Relaxed structures: amorphous In52Si28W20 oxide

A learned potential made each cell by melting and quenching, and DFT then relaxed it at 0 K.

A cell of the glass, with its volume free (In18O68Si10W7), relaxed in r2SCAN+rVV10:
103
Lattice="11.2202 0 0 0 11.2202 0 0 0 11.2202" pbc="T T T"
O 0.967 6.784 0.133
O 9.597 11.153 0.155
W 10.872 1.448 0.318
O 2.031 10.176 0.368
O 7.671 3.572 0.463
In 2.463 8.165 0.535
O 4.453 7.771 0.615
W 3.089 0.369 0.788
Si 10.703 6.936 0.835
O 4.662 10.721 0.798
Si 6.222 4.278 0.88
O 9.823 5.62 0.885
O 6.418 5.871 0.964
In 8.717 9.312 1.055
O 1.101 1.246 1.318
O 6.761 8.777 1.328
O 6.921 0.897 1.4
O 9.506 1.925 1.776
W 7.726 2.275 2.155
O 6.084 3.449 2.342
O 10.794 7.667 2.299
O 3.403 1.115 2.41
In 5.698 7.216 2.406
O 2.224 7.67 2.534
In 6.127 10.43 2.571
O 4.095 5.869 2.942
O 8.275 10.209 2.936
O 4.753 8.949 3.145
O 1.373 5.094 3.44
O 8.728 4.037 3.464
O 7.733 1.692 3.818
W 2.507 6.454 3.803
O 6.655 5.754 3.881
Si 10.516 7.534 3.918
Si 3.778 0.992 4.009
O 9.191 6.623 4.011
O 5.229 0.273 4.135
O 10.198 0.388 4.163
In 5.04 4.309 4.235
Si 8.202 5.365 4.318
O 10.114 9.042 4.347
Si 9.192 10.357 4.272
O 0.683 2.204 4.399
In 9.813 2.515 4.396
O 3.635 2.511 4.512
O 2.758 11.11 4.642
O 0.618 7.15 4.787
In 1.859 3.699 5.046
O 6.559 8.695 5.051
In 4.318 9.438 5.064
In 0.794 0.283 5.238
O 3.298 5.113 5.202
O 3.079 7.672 5.152
O 8.354 10.502 5.668
O 5.797 3.171 5.832
O 8.284 5.114 5.895
O 11.132 3.917 6.236
O 8.904 2.325 6.366
O 0.729 9.885 6.445
In 1.623 8.038 6.614
W 7.524 8.727 6.564
O 4.693 0.623 6.888
O 9.195 8.131 6.886
Si 5.063 2.239 7
O 3.627 9.469 7.009
O 11.084 1.137 7.121
In 7.807 0.695 7.203
In 7.4 3.891 7.216
O 6.709 7.252 7.298
W 10.543 2.864 7.539
O 1.842 6.059 7.532
O 3.774 3.022 7.552
O 6.984 9.983 7.715
O 6.425 2.105 7.936
Si 3.905 10.788 7.935
O 2.492 0.369 8.294
In 0.614 10.564 8.414
O 9.186 3.705 8.539
O 6.335 4.996 8.642
O 0.827 8.256 8.625
O 0.663 3.082 8.676
Si 6.873 6.496 8.741
In 9.989 7.798 8.927
O 9.899 9.919 8.975
O 8.702 0.981 9.056
In 2.586 2.487 9.077
O 10.947 5.827 9.326
W 1.563 6.059 9.287
O 8.392 6.474 9.312
O 4.618 10.418 9.317
O 5.886 7.367 9.668
O 2.395 4.572 9.838
O 2.966 7.187 9.821
Si 8.896 10.845 9.862
O 0.357 0.782 10.018
In 9.244 4.663 10.428
O 7.684 9.913 10.387
In 4.606 6.009 10.616
In 5.676 9.229 10.625
O 3.264 1.639 10.805
O 10.695 3.118 11.007
O 4.925 4.07 11.159
O 9.971 8.127 11.163

A cell of the glass, with its volume free (In18O66Si9W7), relaxed in r2SCAN+rVV10:
100
Lattice="11.1412 0 0 0 11.1412 0 0 0 11.1412" pbc="T T T"
O 5.577 6.637 0.041
O 7.763 7.979 0.033
O 4.791 3.63 0.116
Si 10.624 5.897 0.521
In 0.191 8.79 0.489
O 3.417 1.335 0.629
O 9.423 9.922 0.706
O 6.833 10.462 0.68
O 1.048 6.138 0.815
O 2.435 9.113 0.767
Si 2.558 5.614 0.884
In 4.517 8.197 0.881
In 6.241 4.828 0.989
O 9.986 7.271 1.117
O 10.122 4.532 1.228
In 10.421 0.55 1.384
O 0.673 2.302 1.473
O 7.52 3.33 1.594
O 3.43 6.664 1.727
O 2.702 4.302 1.798
O 0.691 10.309 1.886
Si 10.746 3.348 2.131
In 2.643 2.296 2.291
O 4.379 9.739 2.304
O 9.582 2.197 2.411
W 2.508 9.966 2.54
In 6.456 10.434 2.76
O 6.025 1.549 2.946
O 5.802 5.301 2.929
O 7.171 8.453 2.959
W 7.622 2.332 3.087
In 9.206 7.76 3.101
O 2.516 0.452 3.265
O 0.272 4.012 3.435
In 3.791 5.252 3.492
O 10.952 6.745 3.54
O 8.226 0.479 3.561
O 9.899 9.703 3.625
O 2.135 8.851 3.826
O 3.538 3.068 3.995
Si 0.4 5.47 4.259
In 6.361 6.941 4.316
O 4.353 7.113 4.362
O 7.789 3.395 4.471
O 1.982 5.719 4.548
O 8.34 6.523 4.518
O 5.586 10.614 4.629
W 9.567 10.91 4.934
O 10.121 1.514 5.142
In 2.707 7.523 5.528
Si 3.497 2.569 5.559
O 10.763 5.025 5.633
O 0.011 10.384 5.833
In 8.558 5.132 5.98
O 3.774 1.058 6.099
O 8.448 10.183 6.073
O 1.982 2.81 6.171
O 4.635 3.544 6.216
O 6.428 5.491 6.222
O 6.461 8.435 6.192
W 5.348 9.862 6.205
In 11.039 3.049 6.27
O 3.707 9.21 6.464
O 3.723 5.94 6.729
O 1.072 8.04 6.742
Si 5.065 4.956 6.856
Si 0.405 9.503 7.126
O 9.209 3.633 7.323
O 5.941 10.82 7.57
In 2.456 1.178 7.743
O 9.138 6.469 7.699
In 8.147 8.561 7.742
O 10.207 8.999 7.924
O 1.44 10.417 8.001
O 0.443 2.065 8.122
O 9.081 0.716 8.188
O 1.498 5.48 8.165
In 11.111 7 8.376
O 4.914 4.914 8.506
W 3.186 5.8 8.681
O 6.73 7.446 8.769
O 3.29 7.525 8.778
O 3.107 2.878 9.102
In 8.903 4.712 9.068
W 10.191 1.542 9.193
O 3.572 0.325 9.324
O 7.834 9.941 9.516
In 2.668 9.524 9.594
In 5.823 10.72 9.653
O 0.914 8.301 9.815
O 5.84 1.617 9.883
O 9.384 2.886 10.066
O 10.43 5.785 10.061
Si 6.898 6.936 10.256
O 4.646 9.188 10.254
W 4.201 2.2 10.367
O 7.55 5.418 10.443
O 10.889 0.46 10.46
O 3.025 5.422 10.49
Si 8.01 9.58 11.099

A cell of the glass, with its volume free (In18O68Si10W7), relaxed in r2SCAN+rVV10:
103
Lattice="11.1361 0 0 0 11.1361 0 0 0 11.1361" pbc="T T T"
O 3.871 8.061 0.066
O 8.842 8.961 0.23
Si 7.355 9.534 0.549
O 1.679 1.086 0.749
In 9.567 2.522 0.755
O 9.064 6.162 0.805
O 0.549 9.205 0.944
O 7.693 3.463 1.009
O 6.47 8.204 0.994
In 10.998 5.295 1.089
O 2.152 5.099 1.17
O 5.725 1.516 1.346
In 7.086 5.684 1.332
Si 4.872 7.982 1.366
W 0.547 10.999 1.387
O 10.144 0.713 1.625
O 7.555 10.471 1.845
O 4.875 6.441 1.904
In 9.538 7.837 1.965
W 6.714 2.614 2.34
O 3.375 3.017 2.378
O 10.188 3.837 2.46
O 0.227 6.889 2.488
O 4.54 9.09 2.499
In 3.538 5.068 2.813
O 3.8 0.378 2.928
O 6.249 4.373 2.863
O 7.941 1.663 3.138
O 8.069 6.562 3.149
O 9.617 9.521 3.08
O 1.04 10.882 3.133
Si 3.833 1.905 3.444
Si 4.583 10.267 3.628
W 7.879 10.406 3.709
O 5.398 2.288 3.901
O 6.092 10.877 3.947
Si 10.568 3.903 4.042
Si 0.621 6.647 4.053
O 0.944 3.27 4.169
O 2.138 6.028 4.204
O 7.501 8.774 4.28
O 10.704 5.483 4.531
In 10.946 10.122 4.599
O 0.576 8.055 4.842
O 3.061 1.944 4.859
O 4.215 4.96 4.905
W 7.532 6.708 4.867
O 8.971 11.13 4.911
O 9.563 3.158 5.005
O 5.802 7.115 5.007
O 4.067 9.813 5.062
Si 1.774 2.713 5.431
In 5.789 3.67 5.425
O 7.46 4.967 5.467
O 8.831 7.285 5.933
W 2.999 5.826 6.17
O 3.277 7.649 6.328
In 5.222 8.659 6.309
O 0.929 1.715 6.376
O 2.299 3.905 6.407
O 10.858 9.854 6.591
O 7.326 2.503 6.718
In 8.99 3.787 6.823
O 1.289 6.196 6.895
In 1.197 8.4 6.937
O 7.069 9.516 6.856
O 4.932 2.955 7.264
In 9.107 8.844 7.31
O 3.952 5.455 7.597
O 6.286 6.504 7.587
O 10.929 3.708 7.722
Si 0.464 2.213 7.872
O 2.43 10.147 7.858
Si 6.372 2.703 8.039
O 10.369 1.265 8.252
O 9.034 5.36 8.256
O 10.757 7.826 8.307
In 3.29 3.551 8.426
O 4.922 9.147 8.441
In 6.824 10.461 8.623
In 0.1 5.615 8.67
O 6.898 3.99 8.82
O 8.895 10.358 8.815
O 6.142 1.305 8.886
O 1.706 2.214 8.897
W 7.354 6.065 8.899
O 8.124 7.694 9.032
W 3.314 9.461 9.214
O 2.177 8.033 9.285
Si 9.784 0.422 9.497
O 2.054 4.895 9.519
In 10.647 8.636 10.236
O 10.975 10.781 10.306
O 8.826 1.351 10.379
O 3.944 2.867 10.352
O 3.525 10.781 10.401
O 6.476 5.974 10.488
O 0.286 6.646 10.615
O 6.442 10.379 10.641
In 4.98 1.118 10.651
In 2.465 6.52 10.777
O 11.102 3.578 11.009
In 2.006 3.105 11.121

A cell of the glass, with its volume free (In18O68Si10W7), relaxed in r2SCAN+rVV10:
103
Lattice="11.1936 0 0 0 11.1936 0 0 0 11.1936" pbc="T T T"
O 7.798 0.438 0.013
O 4.016 0.401 0.32
O 9.843 9.146 0.334
In 7.129 2.434 0.371
O 7.047 4.524 0.42
O 10.547 2.272 0.683
O 6.382 9.073 0.936
O 3.508 2.717 1.27
O 8.907 6.301 1.272
In 8.24 10.044 1.602
In 3.134 4.691 1.739
O 3.421 8.316 1.851
Si 9.924 1.781 2.046
O 9.869 0.113 2.137
O 5.937 1.741 2.075
O 8.383 2.315 2.138
In 5.41 7.814 2.24
O 1.757 6.233 2.263
In 3.92 0.984 2.382
O 0.77 9.156 2.494
O 4.733 5.744 2.778
Si 8.627 6.872 2.772
O 8.675 8.45 2.85
W 1.99 7.906 2.887
O 7.089 6.33 3.15
O 10.896 2.104 3.303
O 2.181 3.744 3.351
O 7.283 11.033 3.394
O 2.215 0.402 3.484
In 0.217 11.089 3.519
O 4.667 10.626 3.583
W 6.999 1.974 3.681
O 6.498 3.794 3.657
Si 5.979 5.3 3.786
O 9.641 6.082 3.751
O 6.038 8.568 4.036
Si 6.123 10.212 4.221
O 2.929 8.399 4.427
O 0.768 7.232 4.485
O 8.432 2.169 4.727
Si 10.841 6.084 4.808
O 5.819 1.433 4.876
O 0.201 4.556 4.93
In 3.053 10.482 5.015
W 2.237 4.025 5.088
In 10.454 2.484 5.309
O 4.003 3.526 5.273
O 5.605 5.568 5.372
O 10.887 0.392 5.452
O 2.549 5.677 5.704
O 6.207 10.187 5.841
O 7.941 7.036 5.98
O 1.45 2.716 6.12
In 6.111 7.877 6.097
O 10.465 6.548 6.325
In 1.951 7.628 6.309
O 3.8 0.422 6.509
O 1.654 9.737 6.579
W 5.046 4.228 6.855
O 4.194 7.852 6.888
In 5.774 0.694 7.045
O 6.118 2.86 7.031
Si 9.001 6.525 7.052
O 8.987 9.852 7.098
O 9.773 2.742 7.243
In 10.79 10.78 7.356
O 8.677 5.029 7.575
O 3.614 3.789 7.835
O 6.708 8.548 8.032
O 5.741 5.366 8.069
In 2.741 10.922 8.135
In 1.519 3.114 8.227
Si 8.309 8.897 8.167
O 1.051 5.094 8.334
O 1.045 0.895 8.361
O 9.114 7.498 8.354
O 2.286 7.597 8.437
Si 3.851 8.071 8.476
O 6.958 0.472 8.652
W 9.338 3.708 8.76
O 4.112 1.187 8.974
O 0.055 9.317 9.018
O 4.071 9.599 8.976
O 9.695 0.46 9.244
O 8.054 2.785 9.54
O 10.913 3.175 9.481
Si 8.158 0.105 9.63
O 4.622 7.268 9.658
O 8.149 9.612 9.675
In 1.837 6.093 9.856
O 9.228 5.112 10.13
In 6.194 8.642 10.12
O 2.123 2.461 10.23
In 5.417 5.281 10.178
In 0.149 1.263 10.343
O 5.302 3.044 10.437
O 7.037 6.71 10.547
W 3.839 1.934 10.597
W 0.233 9.163 10.77
O 3.426 5.254 10.96
O 1.127 7.618 11.098
Si 8.147 5.683 11.188
O 1.073 10.709 11.188

A cell of the glass, with its volume free (In18O66Si9W7), relaxed in r2SCAN+rVV10:
100
Lattice="11.2662 0 0 0 11.2662 0 0 0 11.2662" pbc="T T T"
In 2.614 3.668 0.243
O 6.844 2.462 0.328
In 11.061 1.484 0.426
O 5.503 5.822 0.392
O 9.009 0.924 0.488
O 2.851 1.441 0.487
O 2.07 5.751 0.474
O 6.149 11.24 0.521
In 9.976 4.936 0.552
In 4.963 1.669 0.963
O 6.47 8.213 1.197
O 7.963 4.851 1.29
O 10.11 3.014 1.74
O 4.399 3.561 1.718
In 8.054 2.809 2.05
O 8.703 9.749 2.042
O 0.303 0.546 2.248
O 1.783 3.773 2.201
O 11.133 5.589 2.151
W 1.712 5.96 2.257
In 5.647 5.156 2.422
O 1.733 7.676 2.626
Si 5.887 8.481 2.658
O 4.349 9.08 2.682
O 4.357 1.104 2.924
O 3.469 5.727 3.039
O 8.181 0.998 3.23
In 3.235 2.854 3.386
In 11.251 3.666 3.364
O 6.817 3.741 3.493
O 5.75 7.055 3.48
O 6.725 9.521 3.608
W 8.504 10.551 3.571
W 0.503 0.357 4.02
O 10.309 10.377 4.042
In 4.048 10.743 4.026
O 1.296 2.055 4.131
In 3.58 7.618 4.077
O 1.147 5.3 4.162
O 1.912 10.583 4.295
O 9.736 3.363 4.747
O 3.973 3.112 5.215
In 7.44 3.442 5.414
O 8.269 7.67 5.359
O 4.463 9.15 5.413
O 8.016 10.456 5.449
O 10.781 1.045 5.533
Si 1.253 6.108 5.548
O 2.192 7.387 5.528
O 6.252 1.751 5.87
In 6.574 8.957 5.855
O 3.889 0.556 5.972
O 5.753 4.83 6.034
O 10.965 6.539 5.955
Si 4.664 2.004 6.119
Si 10.146 2.444 6.067
O 1.812 4.986 6.541
O 8.421 5.095 6.516
W 9.215 6.668 6.468
O 8.664 2.198 6.715
O 11.063 3.241 7.109
In 7.624 0.433 7.179
O 6.075 7.312 7.236
In 4.02 10.227 7.29
O 6.107 10.268 7.439
W 5.484 5.671 7.543
O 4.616 2.527 7.674
O 1.012 10.873 7.695
O 9.497 10.694 7.837
Si 2.203 5.032 8.079
O 3.729 5.694 8.133
O 9.134 7.394 8.06
O 2.32 3.499 8.612
O 3.194 8.998 8.598
O 6.426 4.803 8.747
W 10.98 10.805 8.822
Si 3.612 2.532 8.915
O 1.08 5.776 8.928
O 3.052 1.016 9.126
In 10.75 3.322 9.074
O 7.289 1.101 9.219
O 10.484 1.241 9.488
O 10.931 9.083 9.584
O 9.151 4.15 10.055
In 9.038 8.093 10.1
Si 3.615 8.92 10.164
O 4.27 3.143 10.256
O 7.39 6.905 10.342
In 0.907 7.325 10.269
O 5.029 8.133 10.288
O 8.158 9.954 10.307
Si 2.604 0.339 10.579
O 1.032 11.221 10.581
In 7.105 4.434 10.679
W 7.61 0.318 10.794
O 3.716 10.445 10.761
O 0.574 3.306 10.877
O 10.358 6.83 11.018
O 2.466 8.237 11.02
Si 6.068 7.284 11.183
